Relaxed structures: P6/mmm LaGa2(0001) on P63/mmc Mg(0001)

7 cells of LaGa2(0001) on 13 of Mg(0001), with [5-1-40] along [7-5-20]; the film is strained by +0.0% and +0.0% in the plane and +0.1% along its normal. The learned potential PET-MAD placed the film on the substrate, for up to three pairs of terminations. DFT then relaxed up to 6 Å on each side of the interface, with the rest of the substrate held and the rest of the film rigid, and the same atoms of each slab alone.

The interface (42 Ga, 21 La and 65 Mg atoms), relaxed in r2SCAN+rVV10:
128
Lattice="-3.1418 10.8834 0 -7.8544 -8.1625 0 0 0 38.4" pbc="T T F"
Mg -7.854 -4.534 7.444
Mg -4.713 -4.534 7.444
Mg -9.425 -1.814 7.444
Mg -6.283 -1.814 7.444
Mg -3.142 -1.814 7.444
Mg -7.854 0.907 7.444
Mg -4.713 0.907 7.444
Mg -1.571 0.907 7.444
Mg -9.425 3.628 7.444
Mg -6.283 3.628 7.444
Mg -3.142 3.628 7.444
Mg -4.713 6.349 7.444
Mg -3.142 9.07 7.444
Mg -7.853 -6.35 10.06
Mg -6.282 -3.629 10.06
Mg -7.853 -0.908 10.06
Mg -4.711 -0.908 10.06
Mg -1.57 -0.908 10.06
Mg -9.424 1.813 10.06
Mg -6.282 1.813 10.06
Mg -3.14 1.813 10.06
Mg -7.853 4.534 10.06
Mg -4.711 4.534 10.06
Mg -1.57 4.534 10.06
Mg -6.282 7.254 10.06
Mg -3.14 7.254 10.06
Mg -7.854 -4.535 12.657
Mg -4.713 -4.535 12.657
Mg -9.425 -1.814 12.657
Mg -6.284 -1.814 12.657
Mg -3.142 -1.814 12.657
Mg -7.854 0.907 12.657
Mg -4.713 0.907 12.657
Mg -1.571 0.907 12.657
Mg -9.425 3.628 12.657
Mg -6.284 3.628 12.657
Mg -3.142 3.628 12.657
Mg -4.713 6.349 12.657
Mg -3.142 9.069 12.657
Mg -7.865 -6.343 15.21
Mg -6.245 -3.632 15.243
Mg -7.854 -0.917 15.222
Mg -4.699 -0.885 15.236
Mg -1.561 -0.923 15.212
Mg -9.431 1.815 15.219
Mg -6.29 1.819 15.203
Mg -3.151 1.819 15.201
Mg -4.699 4.535 15.227
Mg -1.573 4.547 15.198
Mg -7.857 4.576 15.228
Mg -3.139 7.275 15.242
Mg -6.315 7.239 15.272
Mg -7.821 -4.553 17.701
Mg -6.256 -1.808 17.741
Mg -1.535 0.939 17.716
Mg -6.271 3.641 17.703
Mg -9.425 3.651 17.702
Mg -4.695 6.322 17.748
Mg -9.376 -1.822 17.793
Mg -3.127 -1.798 17.75
Mg -7.857 0.934 17.752
Mg -4.705 0.878 17.83
Mg -3.163 3.628 17.77
Mg -3.156 9.039 17.878
Mg -4.654 -4.476 18.461
Ga -1.903 -0.324 20.13
Ga -6.78 -0.023 20.13
Ga -3.005 1.94 20.091
Ga -1.637 4.062 20.094
Ga -9.286 0.125 20.162
Ga -5.512 2.136 20.167
Ga -10.401 2.379 20.174
Ga -2.862 6.238 20.203
Ga -7.037 -4.224 20.354
Ga -5.663 -2.196 20.424
Ga -6.631 4.318 20.375
Ga -9.082 4.456 20.357
Ga -3.238 -2.351 20.482
Ga -5.288 6.356 20.464
La -8.21 -2.038 22.335
La -4.362 -0.048 22.349
La -0.592 1.815 22.339
La -7.948 2.173 22.338
La -4.609 -4.412 22.416
La -4.096 4.114 22.353
La -3.86 8.472 22.353
Ga -7.053 -4.26 24.598
Ga -3.238 -2.316 24.598
Ga -5.707 -2.187 24.598
Ga -1.892 -0.243 24.598
Ga -6.829 0.016 24.598
Ga -9.297 0.145 24.598
Ga -3.014 1.959 24.598
Ga -5.482 2.089 24.598
Ga -10.419 2.348 24.598
Ga -1.667 4.032 24.598
Ga -6.604 4.292 24.598
Ga -9.073 4.421 24.598
Ga -2.789 6.235 24.598
Ga -5.258 6.364 24.598
La -4.578 -4.388 26.744
La -8.169 -2.056 26.744
La -4.354 -0.113 26.744
La -0.539 1.831 26.744
La -7.944 2.22 26.744
La -4.129 4.163 26.744
La -3.905 8.439 26.744
Ga -7.053 -4.263 29.091
Ga -3.238 -2.32 29.091
Ga -5.705 -2.19 29.052
Ga -1.89 -0.247 29.052
Ga -6.828 0.012 29.091
Ga -9.296 0.142 29.052
Ga -3.013 1.956 29.091
Ga -5.481 2.086 29.052
Ga -10.419 2.345 29.091
Ga -1.666 4.029 29.052
Ga -6.604 4.288 29.091
Ga -9.072 4.418 29.052
Ga -2.789 6.232 29.091
Ga -5.257 6.361 29.052
La -4.585 -4.388 30.995
La -8.175 -2.055 30.995
La -4.36 -0.112 30.995
La -0.545 1.832 30.995
La -7.951 2.22 30.995
La -4.136 4.164 30.995
La -3.911 8.439 30.995

The strained slab of P6/mmm LaGa2(0001) alone (42 Ga and 21 La atoms), relaxed in r2SCAN+rVV10:
63
Lattice="-3.1418 10.8834 0 -7.8544 -8.1625 0 0 0 24" pbc="T T F"
Ga -7.05 -4.246 6.614
Ga -3.235 -2.303 6.614
Ga -5.699 -2.173 6.615
Ga -1.884 -0.23 6.615
Ga -6.826 0.03 6.614
Ga -9.29 0.159 6.615
Ga -3.011 1.973 6.614
Ga -5.475 2.102 6.615
Ga -10.416 2.362 6.614
Ga -1.66 4.046 6.615
Ga -6.601 4.305 6.614
Ga -9.065 4.434 6.615
Ga -2.786 6.249 6.614
Ga -5.25 6.378 6.615
La -4.58 -4.376 8.527
La -8.17 -2.044 8.528
La -4.355 -0.1 8.527
La -0.54 1.843 8.528
La -7.946 2.232 8.528
La -4.131 4.176 8.528
La -3.907 8.451 8.527
Ga -7.05 -4.246 10.851
Ga -3.235 -2.303 10.851
Ga -5.703 -2.173 10.851
Ga -1.888 -0.23 10.851
Ga -6.825 0.03 10.851
Ga -9.294 0.159 10.851
Ga -3.01 1.973 10.851
Ga -5.479 2.103 10.851
Ga -10.416 2.362 10.851
Ga -1.664 4.046 10.851
Ga -6.601 4.305 10.851
Ga -9.069 4.435 10.851
Ga -2.786 6.249 10.851
Ga -5.254 6.378 10.851
La -4.574 -4.374 12.997
La -8.165 -2.042 12.997
La -4.35 -0.099 12.997
La -0.535 1.845 12.997
La -7.941 2.233 12.997
La -4.126 4.177 12.997
La -3.901 8.452 12.997
Ga -7.049 -4.249 15.345
Ga -3.234 -2.306 15.345
Ga -5.702 -2.176 15.305
Ga -1.887 -0.233 15.305
Ga -6.825 0.026 15.345
Ga -9.292 0.156 15.305
Ga -3.01 1.97 15.345
Ga -5.477 2.099 15.305
Ga -10.415 2.358 15.345
Ga -1.662 4.043 15.305
Ga -6.6 4.302 15.345
Ga -9.068 4.431 15.305
Ga -2.785 6.245 15.345
Ga -5.253 6.375 15.305
La -4.581 -4.374 17.249
La -8.172 -2.042 17.249
La -4.357 -0.098 17.249
La -0.542 1.845 17.249
La -7.947 2.234 17.249
La -4.132 4.177 17.249
La -3.908 8.453 17.249

The interface (42 Ga, 21 La and 65 Mg atoms), relaxed in r2SCAN+rVV10:
128
Lattice="-3.1418 10.8834 0 -7.8544 -8.1625 0 0 0 38.4" pbc="T T F"
Mg -7.854 -4.534 7.247
Mg -4.713 -4.534 7.247
Mg -9.425 -1.814 7.247
Mg -6.283 -1.814 7.247
Mg -3.142 -1.814 7.247
Mg -7.854 0.907 7.247
Mg -4.713 0.907 7.247
Mg -1.571 0.907 7.247
Mg -9.425 3.628 7.247
Mg -6.283 3.628 7.247
Mg -3.142 3.628 7.247
Mg -4.713 6.349 7.247
Mg -3.142 9.07 7.247
Mg -7.853 -6.35 9.864
Mg -6.282 -3.629 9.864
Mg -7.853 -0.908 9.864
Mg -4.711 -0.908 9.864
Mg -1.57 -0.908 9.864
Mg -9.424 1.813 9.864
Mg -6.282 1.813 9.864
Mg -3.14 1.813 9.864
Mg -7.853 4.534 9.864
Mg -4.711 4.534 9.864
Mg -1.57 4.534 9.864
Mg -6.282 7.254 9.864
Mg -3.14 7.254 9.864
Mg -7.854 -4.535 12.461
Mg -4.713 -4.535 12.461
Mg -9.425 -1.814 12.461
Mg -6.284 -1.814 12.461
Mg -3.142 -1.814 12.461
Mg -7.854 0.907 12.461
Mg -4.713 0.907 12.461
Mg -1.571 0.907 12.461
Mg -9.425 3.628 12.461
Mg -6.284 3.628 12.461
Mg -3.142 3.628 12.461
Mg -4.713 6.349 12.461
Mg -3.142 9.069 12.461
Mg -7.836 -6.345 15.018
Mg -6.28 -3.659 15.012
Mg -7.856 -0.903 15.013
Mg -4.693 -0.906 15.034
Mg -1.575 -0.924 14.995
Mg -6.283 1.78 15.025
Mg -7.872 4.542 15.001
Mg -4.686 4.53 14.999
Mg -3.138 7.246 15.014
Mg -9.419 1.806 15.124
Mg -3.155 1.811 15.066
Mg -1.573 4.531 15.1
Mg -6.274 7.246 15.137
Mg -6.306 3.661 17.377
Mg -6.277 -1.91 17.451
Mg -1.466 0.89 17.473
Mg -9.361 -1.705 17.625
Mg -3.263 9.01 17.607
Mg -7.92 -4.51 17.704
Mg -3.191 -1.726 17.732
Mg -4.615 6.232 17.692
Mg -4.654 -4.543 17.78
Mg -7.777 0.917 17.814
Mg -4.73 0.899 17.811
Mg -3.177 3.517 17.797
Mg -9.39 3.584 17.764
La -5.989 3.218 20.612
La -6.442 -5.325 20.723
La -6.209 -1.052 20.653
La -2.401 0.901 20.658
La -9.798 1.271 20.702
La -2.178 5.169 20.705
La -5.764 7.501 20.709
Ga -7.797 -7.402 22.746
Ga -3.747 -1.182 22.741
Ga -7.339 1.148 22.723
Ga -3.53 3.098 22.724
Ga -7.118 5.418 22.748
Ga -5.094 -3.252 22.794
Ga -7.564 -3.123 22.765
Ga -1.281 -1.308 22.8
Ga -8.682 -0.924 22.798
Ga -4.869 1.025 22.774
Ga -1.06 2.968 22.811
Ga -8.46 3.349 22.795
Ga -4.651 5.298 22.788
Ga -3.303 7.369 22.778
La -6.443 -5.33 25.05
La -6.213 -1.048 25.034
La -2.408 0.893 25.038
La -9.807 1.281 25.047
La -5.993 3.22 25.031
La -2.179 5.167 25.048
La -5.768 7.497 25.049
Ga -7.789 -7.406 27.232
Ga -5.096 -3.26 27.232
Ga -7.565 -3.13 27.232
Ga -1.281 -1.317 27.232
Ga -3.75 -1.187 27.232
Ga -8.687 -0.928 27.232
Ga -4.872 1.016 27.232
Ga -7.34 1.145 27.232
Ga -1.057 2.959 27.232
Ga -3.525 3.089 27.232
Ga -8.462 3.348 27.232
Ga -4.647 5.291 27.232
Ga -7.116 5.421 27.232
Ga -3.301 7.364 27.232
La -6.437 -5.333 29.4
La -6.212 -1.057 29.4
La -2.397 0.886 29.4
La -9.803 1.275 29.4
La -5.988 3.218 29.4
La -2.173 5.162 29.4
La -5.763 7.494 29.4
Ga -7.789 -7.414 31.299
Ga -5.094 -3.268 31.298
Ga -7.564 -3.139 31.299
Ga -1.279 -1.325 31.298
Ga -3.749 -1.195 31.299
Ga -8.685 -0.936 31.298
Ga -4.87 1.007 31.298
Ga -7.34 1.137 31.299
Ga -1.055 2.951 31.298
Ga -3.525 3.08 31.299
Ga -8.46 3.34 31.298
Ga -4.645 5.283 31.298
Ga -7.116 5.412 31.299
Ga -3.301 7.356 31.299

The strained slab of P6/mmm LaGa2(0001) alone (42 Ga and 21 La atoms), relaxed in r2SCAN+rVV10:
63
Lattice="-3.1418 10.8834 0 -7.8544 -8.1625 0 0 0 24" pbc="T T F"
La -6.447 -5.323 6.665
La -6.221 -1.046 6.665
La -2.407 0.897 6.664
La -9.813 1.287 6.666
La -5.997 3.229 6.664
La -2.184 5.172 6.665
La -5.773 7.504 6.664
Ga -5.097 -3.246 8.587
Ga -1.282 -1.303 8.585
Ga -8.688 -0.915 8.584
Ga -4.873 1.029 8.588
Ga -1.057 2.972 8.586
Ga -8.463 3.361 8.586
Ga -4.648 5.306 8.588
Ga -7.789 -7.4 8.79
Ga -7.565 -3.124 8.79
Ga -3.75 -1.18 8.79
Ga -7.341 1.152 8.79
Ga -3.525 3.096 8.788
Ga -7.116 5.428 8.788
Ga -3.301 7.372 8.79
La -6.44 -5.321 10.977
La -6.216 -1.046 10.977
La -2.4 0.898 10.977
La -9.806 1.287 10.978
La -5.99 3.231 10.977
La -2.176 5.174 10.978
La -5.766 7.506 10.976
Ga -7.789 -7.392 13.171
Ga -5.096 -3.246 13.171
Ga -7.565 -3.116 13.171
Ga -1.282 -1.302 13.171
Ga -3.75 -1.173 13.171
Ga -8.687 -0.914 13.171
Ga -4.872 1.03 13.171
Ga -7.341 1.159 13.171
Ga -1.057 2.973 13.171
Ga -3.526 3.103 13.171
Ga -8.463 3.362 13.171
Ga -4.648 5.305 13.171
Ga -7.116 5.435 13.171
Ga -3.301 7.378 13.171
La -6.437 -5.319 15.339
La -6.213 -1.043 15.339
La -2.397 0.901 15.339
La -9.803 1.289 15.339
La -5.988 3.233 15.339
La -2.173 5.176 15.339
La -5.764 7.508 15.339
Ga -7.789 -7.4 17.238
Ga -5.095 -3.254 17.237
Ga -7.565 -3.125 17.238
Ga -1.28 -1.311 17.237
Ga -3.75 -1.181 17.238
Ga -8.685 -0.922 17.237
Ga -4.87 1.022 17.237
Ga -7.34 1.151 17.238
Ga -1.055 2.965 17.237
Ga -3.525 3.094 17.238
Ga -8.461 3.354 17.237
Ga -4.646 5.297 17.237
Ga -7.116 5.427 17.238
Ga -3.301 7.37 17.238
